Relaxed structures from a DFT study of interstitial H near the interface of amorphous HfO2 on amorphous In3GaZn2O8

They can include metastable forms and reference structures, such as a clean host or a free molecule. Learned potentials proposed many of the starting structures, and made any amorphous part.

A periodic cell (Ga10HHf40In30O160Zn20, charge -1), relaxed in r2SCAN:
261
Lattice="11 0 0 0 11 0 0 0 26.6804" pbc="T T T"
O 4.344 5.745 0.326
In 1.719 9.249 0.262
O 5.061 0.014 0.516
Ga 0.835 4.081 0.746
O 3.47 8.261 0.723
O 10.505 5.393 0.917
In 9.623 1.833 0.957
Zn 5.069 1.877 1.091
O 0.398 7.785 1.126
O 7.005 5.295 1.428
Zn 6.898 7.384 1.423
O 7.411 9.662 1.479
O 8.845 7.34 1.581
In 9.604 9.387 1.797
O 0.581 2.608 1.917
O 0.69 10.214 1.898
In 1.879 0.952 1.982
O 1.939 5.052 1.98
In 4.86 9.504 1.955
In 3.655 6.505 2.11
Zn 7.215 0.418 2.295
In 8.88 5.262 2.349
O 3.567 2.157 2.422
Ga 0.726 6.453 2.406
O 9.227 0.405 2.487
O 6.429 2.273 2.516
Zn 5.93 4.116 2.464
O 9.138 3.194 2.766
O 5.381 7.606 2.759
O 3.119 10.405 2.927
Zn 3.024 3.798 3.299
O 2.109 7.344 3.285
O 4.598 5.017 3.464
O 5.773 10.707 3.539
O 10.499 5.926 3.668
In 1.52 9.25 3.701
Zn 4.228 0.848 3.841
O 10.248 9.081 3.889
Zn 7.748 2.437 3.99
In 10.988 3.371 3.996
O 7.877 5.611 4.244
O 0.675 1.264 4.267
In 9.927 0.116 4.531
In 5.761 6.575 4.674
In 9.23 7.367 4.687
O 1.848 3.955 4.784
O 7.275 8.098 4.857
O 7.989 0.687 4.958
In 6.624 9.941 5.325
O 3.474 1.334 5.488
O 9.776 3.646 5.641
O 7.035 3.091 5.694
O 3.821 6.906 5.657
O 1.827 9.289 5.752
Ga 8.07 4.647 5.872
In 1.518 1.135 6.239
In 2.595 5.261 6.233
O 4.723 9.704 6.31
O 6.311 5.521 6.382
O 10.641 0.019 6.527
Ga 3.339 8.461 6.514
O 9.892 7.919 6.566
Ga 4.234 0.401 6.908
Zn 5.486 3.589 6.886
In 7.598 1.417 6.995
Zn 0.312 9.153 6.994
O 7.428 10.339 7.213
O 5.535 1.566 7.416
O 3.816 4.24 7.509
O 8.817 5.304 7.452
O 0.99 5.528 7.472
In 10.561 3.964 7.685
O 2.7 0.267 7.883
O 0.839 2.247 7.918
Ga 9.136 7.041 7.96
O 9.074 2.305 8.083
Zn 6.364 6.05 8.213
O 2.828 8.079 8.243
In 10.29 0.552 8.58
O 6.332 4.06 8.797
O 7.534 7.541 8.756
O 0.466 9.734 8.871
Zn 1.454 6.707 8.983
In 6.989 9.629 9.097
O 10.392 7.003 9.314
Zn 5.391 1.294 9.442
Zn 2.102 1.932 9.361
In 2.612 9.77 9.522
In 4.316 4.446 9.575
O 4.935 10.37 9.583
O 7.266 1.209 9.692
O 9.018 10.011 9.728
In 8.01 3.343 9.77
O 10.027 4.218 9.805
O 3.958 2.432 9.878
O 5.287 6.401 9.856
O 2.643 5.619 10.223
Ga 10.478 8.779 10.288
O 10.406 1.175 10.537
O 2.288 0.44 10.718
O 1.373 7.977 10.673
Ga 9.784 5.888 10.81
In 7.021 7.055 11.124
In 3.753 7.186 11.091
O 6.575 9.058 11.134
O 1.624 2.938 11.188
O 7.992 5.235 11.177
In 8.496 0.537 11.251
O 9.173 7.657 11.393
In 10.583 2.987 11.634
O 3.518 9.147 11.613
Ga 5.121 10.121 11.579
O 8.472 2.67 11.787
Zn 0.763 0.353 11.863
In 3.514 1.91 11.934
O 10.837 9.647 12.041
O 4.043 4.056 12.085
In 2.014 4.777 12.096
O 5.381 0.898 12.211
O 10.842 5.159 12.182
O 5.343 6.755 12.547
In 1.375 8.315 12.762
Zn 8.028 4.195 12.923
O 7.904 10.671 12.978
O 10.779 1.413 13.201
O 2.619 6.572 13.181
Ga 4.952 5.095 13.265
In 9.181 8.766 13.251
O 2.58 0.958 13.558
O 5.202 9.852 13.68
O 6.369 4.093 13.815
O 10.809 7.361 13.808
O 1.251 3.897 13.934
O 7.675 7.483 13.899
Zn 5.878 8.049 13.988
Hf 6.368 0.455 14.17
Zn 3.376 10.358 14.327
O 9.148 4.607 14.439
Hf 10.987 5.51 14.398
Zn 9.822 0.319 14.642
Hf 1.13 1.994 14.722
O 2.225 8.764 14.686
H 9.618 9.605 14.802
O 4.296 5.296 15.008
O 5.189 1.95 15.117
O 8.08 0.719 15.308
Hf 3.138 6.987 15.343
O 0.609 0.044 15.515
Zn 8.256 6.664 15.505
O 10.473 2.519 15.698
O 4.899 7.978 15.677
Hf 5.786 3.917 15.79
O 1.513 5.884 15.86
O 2.477 2.347 16.231
O 5.951 10.779 16.18
O 10.001 5.956 16.267
O 3.205 10.665 16.306
Hf 9.245 3.87 16.448
O 6.902 5.491 16.399
O 7.432 2.887 16.486
Hf 1.427 9.724 16.705
Hf 4.344 1.21 16.844
O 7.658 7.972 16.993
Hf 5.826 8.954 17.189
Hf 7.78 0.948 17.262
O 2.545 7.823 17.312
O 4.605 3.452 17.37
O 10.84 8.3 17.376
O 0.155 4.149 17.634
O 9.476 10.71 17.615
Hf 0.645 6.407 17.655
Hf 2.047 3.325 17.895
O 9.254 2.101 18.237
O 8.637 4.685 18.243
O 5.941 1.292 18.311
Hf 7.078 6.04 18.349
Hf 9.055 8.826 18.29
O 5.333 7.409 18.441
O 4.51 9.912 18.541
O 7.239 10.031 18.53
O 1.324 10.659 18.501
O 3.37 1.886 18.685
O 2.201 5.192 18.737
O 0.909 2.137 19.109
Hf 10.49 0.582 19.201
Hf 5.24 3.012 19.434
Hf 10.058 3.692 19.431
O 5.995 4.828 19.361
Hf 3.616 8.155 19.355
O 10.688 5.894 19.524
O 8.36 7.223 19.474
O 1.498 7.733 19.759
O 10.026 9.509 19.965
Hf 5.926 10.721 20.029
Hf 2.51 0.677 20.089
O 6.833 2.443 20.502
Hf 1.534 5.789 20.637
O 4.529 1.051 20.734
O 9.831 1.944 20.696
O 3.64 6.599 20.665
O 2.736 9.714 20.744
O 8.735 4.514 20.756
O 5.114 9.064 20.931
O 0.642 0.197 21.003
O 0.499 3.993 21.04
O 4.289 3.699 21.139
Hf 9.298 6.37 21.128
Hf 0.708 9.09 21.18
O 7.348 10.691 21.398
O 2.304 1.932 21.72
O 0.098 6.993 21.895
Hf 7.489 3.487 21.985
Hf 0.318 2.149 22.07
O 8.023 7.626 22.089
Hf 4.402 5.501 22.212
O 6.415 5.21 22.386
O 2.264 5.645 22.538
Hf 4.152 2.154 22.645
Hf 3.914 9.143 22.581
Hf 8.204 9.538 22.664
O 1.964 8.573 22.823
O 10.219 9.415 22.79
O 4.194 0.039 23.12
O 8.864 5.39 23.098
O 6.191 2.366 23.257
O 8.899 2.618 23.271
O 4.805 7.372 23.282
O 4.037 4.06 23.625
O 0.609 0.673 23.726
O 0.436 3.251 23.814
Hf 7.262 6.596 23.801
Hf 1.348 6.876 23.818
O 7.273 8.657 24.271
O 8.616 10.927 24.258
Hf 9.729 4.209 24.535
O 3.214 1.844 24.561
Hf 7.527 1.711 24.676
Hf 10.509 10.253 24.687
O 6.133 0.195 24.925
O 10.933 5.912 24.91
O 3.745 9.205 24.863
O 5.76 5.793 25
O 2.801 6.31 25.053
O 0.58 8.507 25.24
Hf 4.125 0.125 25.261
Hf 1.173 1.898 25.267
O 8.051 3.514 25.49
O 8.395 6.279 25.505
Hf 3.864 4.315 25.595
Hf 4.486 7.384 25.585
Hf 7.281 9.898 26.081
O 10.841 0.572 26.2
O 10.601 3.128 26.202
O 9.287 9.155 26.222
O 2.172 3.512 26.285
Zn 6.765 4.69 26.303
O 5.296 3.147 26.357
Hf 10.026 7.114 26.356
O 2.381 0.312 26.51
O 7.93 0.968 26.641
O 6.038 8.295 26.564

A periodic cell (Ga10HHf40In30O160Zn20, net moment 1 μB), relaxed in r2SCAN:
261
Lattice="11 0 0 0 11 0 0 0 26.6804" pbc="T T T"
O 4.331 5.713 0.324
In 1.723 9.245 0.289
O 5.064 10.977 0.512
Ga 0.825 4.069 0.747
O 3.475 8.238 0.724
O 10.492 5.371 0.895
In 9.611 1.818 0.956
Zn 5.05 1.852 1.078
O 0.411 7.752 1.123
O 6.976 5.278 1.428
Zn 6.899 7.378 1.429
O 7.417 9.632 1.475
O 8.85 7.321 1.569
In 9.62 9.367 1.808
O 0.549 2.602 1.9
O 0.705 10.177 1.927
O 1.925 5.017 2.011
In 4.844 9.487 1.978
In 1.835 0.941 2.075
In 3.655 6.471 2.113
Zn 7.223 0.378 2.309
In 8.865 5.248 2.322
O 3.545 2.15 2.4
Ga 0.732 6.441 2.418
O 9.234 0.383 2.481
O 6.384 2.23 2.524
Zn 5.922 4.09 2.487
O 9.107 3.182 2.745
O 5.38 7.584 2.758
O 3.129 10.393 2.969
Zn 3.009 3.766 3.336
O 2.124 7.31 3.308
O 4.576 4.993 3.483
O 5.795 10.667 3.555
O 10.509 5.865 3.666
Zn 4.295 0.874 3.789
In 1.563 9.216 3.774
O 10.28 9.056 3.9
Zn 7.744 2.395 3.957
In 10.955 3.414 3.962
O 0.701 1.283 4.214
O 7.875 5.61 4.216
In 9.973 0.107 4.523
In 5.761 6.562 4.662
In 9.241 7.353 4.684
O 8.024 0.663 4.947
O 1.839 3.826 4.869
O 7.275 8.061 4.919
In 6.655 9.922 5.35
O 3.533 1.394 5.43
O 9.767 3.654 5.646
O 7.034 3.068 5.653
Ga 8.059 4.634 5.829
O 3.864 6.875 5.75
O 1.881 9.159 5.839
In 1.559 1.409 6.177
In 2.605 5.237 6.226
O 6.288 5.452 6.343
O 4.75 9.71 6.372
O 10.741 0.112 6.516
O 9.882 8.002 6.552
Ga 3.41 8.426 6.609
Ga 4.247 0.438 6.836
Zn 5.468 3.561 6.83
In 7.633 1.432 6.948
Zn 0.313 9.226 6.968
O 7.487 10.36 7.228
O 5.567 1.557 7.417
O 8.777 5.371 7.413
O 0.979 5.579 7.429
O 3.785 4.155 7.503
In 10.525 4.03 7.662
O 2.716 0.423 7.833
O 0.842 2.355 7.939
Ga 9.102 7.118 7.915
O 9.06 2.334 8.104
Zn 6.458 6.024 8.135
O 2.988 8.105 8.436
In 10.342 0.613 8.552
O 6.352 4.043 8.777
O 7.512 7.595 8.755
O 0.531 9.771 8.878
Zn 1.355 6.689 8.966
In 7.033 9.715 9.119
O 10.347 7.038 9.269
Zn 5.394 1.301 9.406
Zn 2.12 2.074 9.367
In 2.641 9.993 9.419
In 4.356 4.437 9.533
O 4.903 10.378 9.623
O 7.258 1.153 9.733
O 5.341 6.381 9.747
In 8.004 3.338 9.771
O 10.016 4.273 9.797
O 9.084 10.039 9.751
O 3.993 2.446 9.917
O 2.676 5.639 10.143
Ga 10.513 8.794 10.263
O 10.433 1.237 10.517
In 3.734 7.401 10.522
O 2.306 0.535 10.744
O 1.256 7.872 10.699
Ga 9.769 5.936 10.784
In 6.976 7.084 11.036
O 1.642 3.02 11.199
O 7.983 5.279 11.187
O 6.606 9.123 11.173
In 8.54 0.563 11.255
O 9.147 7.689 11.346
In 10.598 3.078 11.584
O 3.453 9.126 11.585
Ga 5.08 10.121 11.593
Zn 0.75 0.403 11.82
O 8.494 2.697 11.786
In 3.546 1.952 11.963
In 2.049 4.885 12.03
O 4.034 4.086 12.102
O 10.864 9.694 12.1
O 10.869 5.273 12.167
O 5.395 0.891 12.261
O 5.281 6.814 12.469
In 1.43 8.323 12.722
Zn 8.079 4.246 12.919
In 9.137 8.802 13.118
O 8.119 10.736 13.086
O 10.817 1.515 13.164
Ga 4.99 5.154 13.21
O 2.279 6.486 13.417
O 2.56 0.994 13.601
O 5.165 9.842 13.652
O 6.406 4.155 13.784
O 1.244 3.959 13.935
O 10.709 7.587 13.91
O 7.683 7.699 14.045
Zn 5.811 8.017 13.951
Hf 6.312 0.419 14.224
O 9.294 4.581 14.393
Hf 0.056 5.683 14.365
Zn 3.378 10.374 14.382
H 0.545 10.181 14.494
Zn 9.634 0.822 14.573
Hf 1.181 2.158 14.644
O 2.231 8.794 14.676
O 4.316 5.313 14.967
O 5.199 1.953 15.083
Hf 3.104 6.958 15.335
O 0.257 10.64 15.292
O 8.008 0.45 15.437
Zn 8.286 6.741 15.553
O 10.443 2.338 15.691
Hf 5.817 3.928 15.749
O 4.862 7.971 15.666
O 1.508 5.866 15.93
O 5.728 10.738 16.134
O 2.432 2.413 16.22
O 10.011 5.983 16.238
O 2.99 10.792 16.305
O 7.504 2.846 16.362
Hf 9.292 3.879 16.4
O 6.934 5.488 16.364
Hf 4.311 1.233 16.835
Hf 1.403 9.622 16.811
O 7.637 7.964 17.042
Hf 5.792 8.931 17.182
Hf 7.793 0.966 17.349
O 4.641 3.414 17.323
O 2.471 7.89 17.291
O 10.778 8.28 17.433
O 0.124 4.108 17.591
Hf 0.597 6.394 17.694
O 9.487 10.712 17.678
Hf 2.016 3.327 17.922
O 8.641 4.675 18.176
O 5.928 1.29 18.29
O 9.225 2.099 18.277
Hf 7.087 6.03 18.335
O 5.299 7.397 18.427
Hf 9.012 8.837 18.354
O 4.478 9.907 18.516
O 7.208 10.058 18.5
O 1.277 10.641 18.515
O 3.349 1.887 18.675
O 2.168 5.188 18.733
O 0.883 2.127 19.119
Hf 10.464 0.576 19.269
O 5.98 4.818 19.313
Hf 5.233 3.011 19.438
Hf 10.036 3.689 19.442
Hf 3.634 8.159 19.427
O 10.668 5.868 19.52
O 8.342 7.203 19.491
O 1.502 7.727 19.765
O 9.993 9.502 20.018
Hf 5.887 10.708 20.028
Hf 2.494 0.687 20.112
O 6.823 2.434 20.489
O 4.51 1.039 20.725
O 9.808 1.956 20.726
O 8.68 4.515 20.704
Hf 1.526 5.783 20.662
O 3.634 6.562 20.666
O 2.715 9.726 20.758
O 5.07 9.032 20.903
O 0.627 0.193 21.027
O 0.474 3.994 21.041
O 4.287 3.691 21.134
Hf 9.285 6.348 21.158
Hf 0.699 9.08 21.21
O 7.317 10.643 21.376
O 2.29 1.937 21.725
O 0.097 6.98 21.886
Hf 7.494 3.469 21.993
Hf 0.303 2.149 22.111
O 8.021 7.611 22.094
Hf 4.402 5.489 22.235
O 6.413 5.187 22.384
O 2.257 5.634 22.545
Hf 3.901 9.133 22.616
Hf 4.149 2.147 22.659
Hf 8.206 9.526 22.668
O 1.962 8.56 22.83
O 10.222 9.39 22.803
O 4.184 0.033 23.117
O 8.859 5.356 23.07
O 6.19 2.347 23.238
O 8.906 2.604 23.274
O 4.81 7.361 23.271
O 4.031 4.042 23.622
O 0.596 0.67 23.737
O 0.443 3.252 23.824
Hf 7.256 6.58 23.811
Hf 1.347 6.863 23.844
O 8.617 10.917 24.245
O 7.274 8.644 24.262
O 3.215 1.837 24.566
Hf 9.723 4.197 24.552
Hf 7.52 1.691 24.682
Hf 10.504 10.235 24.707
O 6.128 0.179 24.918
O 10.928 5.898 24.903
O 3.757 9.186 24.852
O 5.752 5.774 24.996
O 2.803 6.291 25.049
O 0.587 8.491 25.248
Hf 4.118 0.112 25.273
Hf 1.172 1.872 25.294
O 8.032 3.503 25.48
O 8.406 6.248 25.482
Hf 3.855 4.285 25.598
Hf 4.485 7.364 25.604
Hf 7.273 9.881 26.086
O 10.837 0.542 26.215
O 10.587 3.099 26.188
O 9.282 9.135 26.212
O 5.291 3.11 26.333
O 2.156 3.506 26.282
Zn 6.743 4.661 26.311
Hf 10.028 7.103 26.357
O 2.378 0.297 26.502
O 6.051 8.261 26.546
O 7.923 0.949 26.631

A periodic cell (Ga10HHf40In30O160Zn20, charge +1), relaxed in r2SCAN:
261
Lattice="11 0 0 0 11 0 0 0 26.6804" pbc="T T T"
O 4.347 5.733 0.333
In 1.723 9.245 0.276
O 5.067 0.004 0.523
Ga 0.836 4.077 0.749
O 3.476 8.253 0.727
O 10.503 5.383 0.912
In 9.624 1.829 0.958
Zn 5.057 1.872 1.09
O 0.406 7.774 1.132
O 6.998 5.292 1.428
Zn 6.902 7.38 1.427
O 7.414 9.647 1.48
O 8.851 7.333 1.582
In 9.608 9.381 1.797
O 0.573 2.608 1.915
O 0.692 10.204 1.909
In 1.867 0.949 2.004
O 1.937 5.043 1.99
In 4.857 9.499 1.966
In 3.653 6.497 2.115
Zn 7.212 0.414 2.27
In 8.876 5.255 2.339
O 3.558 2.156 2.417
Ga 0.728 6.446 2.415
O 9.224 0.399 2.48
O 6.414 2.267 2.515
Zn 5.92 4.114 2.463
O 9.13 3.19 2.762
O 5.382 7.601 2.76
O 3.123 10.402 2.936
Zn 3.019 3.792 3.303
O 2.112 7.329 3.304
O 4.591 5.013 3.473
O 5.782 10.704 3.54
O 10.501 5.906 3.67
In 1.531 9.24 3.709
Zn 4.247 0.858 3.818
O 10.256 9.078 3.892
Zn 7.739 2.427 3.97
In 10.979 3.388 3.978
O 0.681 1.273 4.244
O 7.877 5.619 4.236
In 9.936 0.121 4.508
In 5.761 6.578 4.661
In 9.229 7.368 4.671
O 1.844 3.921 4.801
O 7.274 8.091 4.887
O 8.001 0.69 4.953
In 6.635 9.944 5.32
O 3.489 1.348 5.468
O 9.773 3.652 5.635
O 7.031 3.096 5.677
O 3.83 6.907 5.679
O 1.845 9.29 5.764
Ga 8.067 4.65 5.852
In 1.532 1.193 6.205
In 2.593 5.267 6.206
O 4.738 9.706 6.336
O 6.297 5.508 6.363
O 10.666 0.045 6.504
Ga 3.35 8.463 6.525
O 9.886 7.941 6.554
Ga 4.242 0.413 6.877
Zn 5.472 3.595 6.854
In 7.609 1.438 6.964
Zn 0.31 9.173 6.966
O 7.446 10.362 7.208
O 5.542 1.576 7.405
O 8.801 5.317 7.445
O 3.795 4.226 7.495
O 0.997 5.542 7.462
In 10.562 3.987 7.646
O 2.72 0.318 7.888
O 0.843 2.27 7.91
Ga 9.132 7.055 7.935
O 9.067 2.334 8.084
Zn 6.345 6.07 8.166
O 2.842 8.09 8.27
In 10.315 0.588 8.531
O 6.311 4.097 8.796
O 7.522 7.554 8.754
O 0.485 9.765 8.854
Zn 1.455 6.727 8.96
In 6.998 9.658 9.078
Zn 2.15 1.936 9.313
O 10.399 7.03 9.284
Zn 5.378 1.309 9.401
In 4.294 4.468 9.54
In 2.624 9.803 9.498
O 4.96 10.371 9.598
O 7.248 1.244 9.687
In 7.992 3.376 9.742
O 9.031 10.029 9.708
O 10.025 4.262 9.782
O 5.262 6.442 9.824
O 3.972 2.453 9.895
O 2.636 5.651 10.232
Ga 10.498 8.803 10.243
O 10.421 1.197 10.493
O 2.316 0.46 10.722
O 1.324 8.021 10.706
Ga 9.791 5.923 10.78
In 6.997 7.076 11.001
In 3.744 7.208 11.083
In 8.498 0.56 11.182
O 1.647 2.967 11.19
O 7.994 5.266 11.171
O 6.654 9.12 11.192
O 9.152 7.673 11.335
In 10.598 3.048 11.514
O 3.528 9.158 11.609
Ga 5.131 10.132 11.562
Zn 0.757 0.381 11.802
O 8.501 2.688 11.772
In 3.522 1.918 11.937
O 4.035 4.066 12.109
In 2.022 4.798 12.104
O 10.794 9.706 12.071
O 5.39 0.893 12.248
O 10.865 5.246 12.175
O 5.381 6.762 12.541
In 1.337 8.36 12.78
Zn 8.044 4.22 12.895
O 8.112 10.793 13.045
O 10.839 1.536 13.109
In 9.123 8.823 13.097
O 2.563 6.596 13.2
Ga 4.993 5.091 13.253
O 2.527 0.977 13.583
O 5.188 9.854 13.683
O 6.399 4.083 13.811
O 10.694 7.524 13.868
O 1.219 3.942 13.981
Zn 5.852 8.046 13.985
O 7.714 7.75 14.082
Hf 6.302 0.44 14.229
Zn 9.465 1.01 14.299
Zn 3.358 10.367 14.328
O 9.195 4.601 14.407
Hf 10.963 5.619 14.372
Hf 1.137 2.081 14.688
O 2.217 8.781 14.687
O 4.311 5.292 14.99
O 5.168 1.938 15.102
Hf 3.135 6.974 15.312
O 8.039 0.488 15.388
O 0.339 10.858 15.539
O 10.344 2.374 15.612
Zn 8.278 6.732 15.56
O 4.886 7.97 15.68
Hf 5.799 3.909 15.786
O 1.481 5.931 15.825
H 10.608 0.044 16.166
O 2.411 2.349 16.234
O 5.828 10.761 16.18
O 9.991 5.962 16.254
O 3.094 10.725 16.283
O 7.464 2.826 16.4
Hf 9.24 3.879 16.428
O 6.947 5.463 16.379
Hf 1.489 9.608 16.801
Hf 4.332 1.201 16.866
O 7.653 7.955 17.049
Hf 5.819 8.934 17.199
Hf 7.793 0.937 17.329
O 4.604 3.405 17.341
O 2.525 7.831 17.286
O 10.822 8.271 17.414
O 0.142 4.087 17.56
O 9.52 10.7 17.625
Hf 0.63 6.376 17.661
Hf 2.042 3.304 17.923
O 8.643 4.659 18.21
O 5.945 1.284 18.316
O 9.236 2.077 18.264
Hf 7.093 6.031 18.35
Hf 9.053 8.817 18.34
O 5.338 7.399 18.447
O 4.504 9.906 18.524
O 7.252 10.054 18.514
O 1.321 10.624 18.518
O 3.365 1.861 18.689
O 2.179 5.183 18.705
O 0.896 2.116 19.113
Hf 10.488 0.565 19.262
O 5.987 4.808 19.311
Hf 10.06 3.676 19.437
Hf 3.66 8.149 19.439
Hf 5.244 3.001 19.457
O 10.692 5.863 19.502
O 8.37 7.199 19.489
O 1.531 7.727 19.768
O 10.018 9.507 19.997
Hf 5.915 10.709 20.041
Hf 2.514 0.67 20.124
O 6.836 2.437 20.505
Hf 1.544 5.778 20.647
O 4.531 1.034 20.74
O 9.831 1.943 20.715
O 8.72 4.5 20.724
O 3.654 6.542 20.657
O 2.738 9.715 20.773
O 5.091 9.031 20.915
O 0.643 0.185 21.025
O 0.5 3.985 21.031
O 4.297 3.687 21.146
Hf 9.304 6.343 21.153
Hf 0.718 9.072 21.209
O 7.34 10.652 21.389
O 2.305 1.929 21.732
O 0.112 6.977 21.877
Hf 7.506 3.475 22.002
Hf 0.319 2.145 22.105
O 8.039 7.608 22.094
Hf 4.409 5.487 22.245
O 6.424 5.193 22.385
O 2.266 5.635 22.541
Hf 3.912 9.138 22.623
Hf 4.162 2.147 22.669
Hf 8.217 9.521 22.673
O 1.971 8.56 22.837
O 10.233 9.391 22.801
O 4.203 0.036 23.128
O 8.87 5.358 23.079
O 6.202 2.353 23.254
O 8.918 2.603 23.279
O 4.81 7.364 23.278
O 4.04 4.043 23.635
O 0.61 0.67 23.735
O 0.452 3.253 23.824
Hf 7.269 6.58 23.81
Hf 1.357 6.859 23.841
O 7.281 8.64 24.268
O 8.625 10.912 24.256
O 3.222 1.834 24.573
Hf 9.734 4.2 24.552
Hf 7.535 1.694 24.685
Hf 10.516 10.241 24.702
O 6.139 0.182 24.929
O 10.938 5.901 24.913
O 3.756 9.194 24.863
O 5.762 5.783 24.999
O 2.811 6.293 25.055
O 0.591 8.494 25.248
Hf 4.132 0.117 25.279
Hf 1.181 1.884 25.285
O 8.049 3.502 25.489
O 8.413 6.252 25.492
Hf 3.864 4.301 25.609
Hf 4.493 7.371 25.602
Hf 7.287 9.883 26.084
O 10.846 0.557 26.211
O 10.603 3.114 26.201
O 9.292 9.142 26.222
O 2.173 3.501 26.295
Zn 6.764 4.673 26.307
O 5.301 3.135 26.355
Hf 10.034 7.105 26.362
O 2.385 0.303 26.517
O 7.934 0.955 26.645
O 6.049 8.28 26.558
